Relaxed structures: ScPd

Films of ScPd were cut with (001), (010) or (110) faces. Each has the bulk's composition, and bare surfaces. The in-plane lattice was held at the bulk's, and all atoms relaxed.

ScPd (Cmcm), relaxed in r2SCAN:
{"group": "Cmcm", "cell": {"a": 3.377, "b": 9.843, "c": 4.477}, "sites": [["Pd", "4c", 0, 0.4108, 0.75], ["Sc", "4c", 0, 0.1374, 0.75]]}

ScPd (Cmcm), relaxed in PBEsol:
{"group": "Cmcm", "cell": {"a": 3.323, "b": 9.808, "c": 4.444}, "sites": [["Pd", "4c", 0, 0.4114, 0.75], ["Sc", "4c", 0, 0.1384, 0.75]]}

ScPd (Cmcm), relaxed in r2SCAN+D3(BJ)-ATM:
{"group": "Cmcm", "cell": {"a": 3.353, "b": 9.821, "c": 4.465}, "sites": [["Pd", "4c", 0, 0.4106, 0.75], ["Sc", "4c", 0, 0.1377, 0.75]]}

The (001) surface of ScPd (Cmcm), 8.9 Å film, relaxed in r2SCAN:
8
Lattice="5.2028 -0.0197 0 -1.0836 3.1979 0 0 0 19.6665" pbc="T T F"
Sc 1.13 0.383 6.624
Pd 3.691 1.251 6.568
Pd 0.262 1.871 8.703
Sc 2.798 2.731 8.708
Sc 1.321 0.448 10.959
Pd 3.857 1.307 10.963
Sc 2.989 2.795 13.043
Pd 0.428 1.928 13.099

The (001) surface of ScPd (Cmcm), 8.9 Å film, relaxed in PBEsol:
8
Lattice="5.178 0 0 -1.0665 3.1475 0 0 0 19.6665" pbc="T T F"
Sc 1.145 0.388 6.636
Pd 3.691 1.251 6.588
Pd 0.266 1.844 8.712
Sc 2.788 2.699 8.717
Sc 1.323 0.448 10.949
Pd 3.846 1.303 10.954
Sc 2.967 2.76 13.031
Pd 0.421 1.897 13.078

The (001) surface of ScPd (Cmcm), 8.9 Å film, relaxed in r2SCAN+D3(BJ)-ATM:
8
Lattice="5.1887 -0.0119 0 -1.0759 3.1753 0 0 0 19.6665" pbc="T T F"
Sc 1.135 0.385 6.62
Pd 3.685 1.249 6.567
Pd 0.268 1.861 8.707
Sc 2.795 2.717 8.711
Sc 1.318 0.447 10.956
Pd 3.844 1.303 10.959
Sc 2.977 2.779 13.046
Pd 0.427 1.915 13.099

The (010) surface of ScPd (Cmcm), 9.8 Å film, relaxed in r2SCAN:
8
Lattice="4.4771 0 0 0 3.3765 0 0 0 20.6193" pbc="T T F"
Sc 1.119 1.688 6.617
Pd 3.358 0 6.947
Pd 1.119 0 8.738
Sc 3.358 1.688 9.18
Sc 1.119 0 11.439
Pd 3.358 1.688 11.882
Pd 1.119 1.688 13.672
Sc 3.358 0 14.002

The (010) surface of ScPd (Cmcm), 9.8 Å film, relaxed in PBEsol:
8
Lattice="4.4443 0 0 0 3.3233 0 0 0 20.6193" pbc="T T F"
Sc 1.111 1.662 6.62
Pd 3.333 0 6.961
Pd 1.111 0 8.737
Sc 3.333 1.662 9.192
Sc 1.111 0 11.427
Pd 3.333 1.662 11.882
Pd 1.111 1.662 13.658
Sc 3.333 0 13.999

The (010) surface of ScPd (Cmcm), 9.8 Å film, relaxed in r2SCAN+D3(BJ)-ATM:
8
Lattice="4.4655 0 0 0 3.3526 0 0 0 20.6193" pbc="T T F"
Sc 1.116 1.676 6.613
Pd 3.349 0 6.947
Pd 1.116 0 8.743
Sc 3.349 1.676 9.184
Sc 1.116 0 11.436
Pd 3.349 1.676 11.876
Pd 1.116 1.676 13.672
Sc 3.349 0 14.006

The (110) surface of ScPd (Cmcm), 9.4 Å film, relaxed in r2SCAN:
12
Lattice="4.4771 0 0 0 5.2028 0 0 0 21.5714" pbc="T T F"
Sc 3.358 4.007 6.647
Pd 3.358 1.524 7.538
Pd 1.119 5 7.811
Sc 1.119 2.47 8.757
Sc 3.358 5.003 9.637
Pd 3.358 2.445 10.516
Pd 1.119 0.77 11.055
Sc 1.119 3.415 11.935
Sc 3.358 0.745 12.815
Pd 3.358 3.418 13.76
Pd 1.119 1.69 14.033
Sc 1.119 4.411 14.924

The (110) surface of ScPd (Cmcm), 9.4 Å film, relaxed in PBEsol:
12
Lattice="4.4443 0 0 0 5.178 0 0 0 21.5714" pbc="T T F"
Sc 3.333 4.013 6.7
Pd 3.333 1.539 7.588
Pd 1.111 5.008 7.867
Sc 1.111 2.485 8.784
Sc 3.333 4.976 9.654
Pd 3.333 2.43 10.525
Pd 1.111 0.77 11.046
Sc 1.111 3.401 11.917
Sc 3.333 0.714 12.787
Pd 3.333 3.369 13.704
Pd 1.111 1.66 13.983
Sc 1.111 4.365 14.871

The (110) surface of ScPd (Cmcm), 9.4 Å film, relaxed in r2SCAN+D3(BJ)-ATM:
12
Lattice="4.4655 0 0 0 5.1887 0 0 0 21.5714" pbc="T T F"
Sc 3.349 4.015 6.657
Pd 3.349 1.542 7.554
Pd 1.116 5.005 7.83
Sc 1.116 2.481 8.769
Sc 3.349 4.991 9.641
Pd 3.349 2.443 10.524
Pd 1.116 0.763 11.048
Sc 1.116 3.404 11.931
Sc 3.349 0.725 12.802
Pd 3.349 3.39 13.742
Pd 1.116 1.664 14.017
Sc 1.116 4.38 14.914
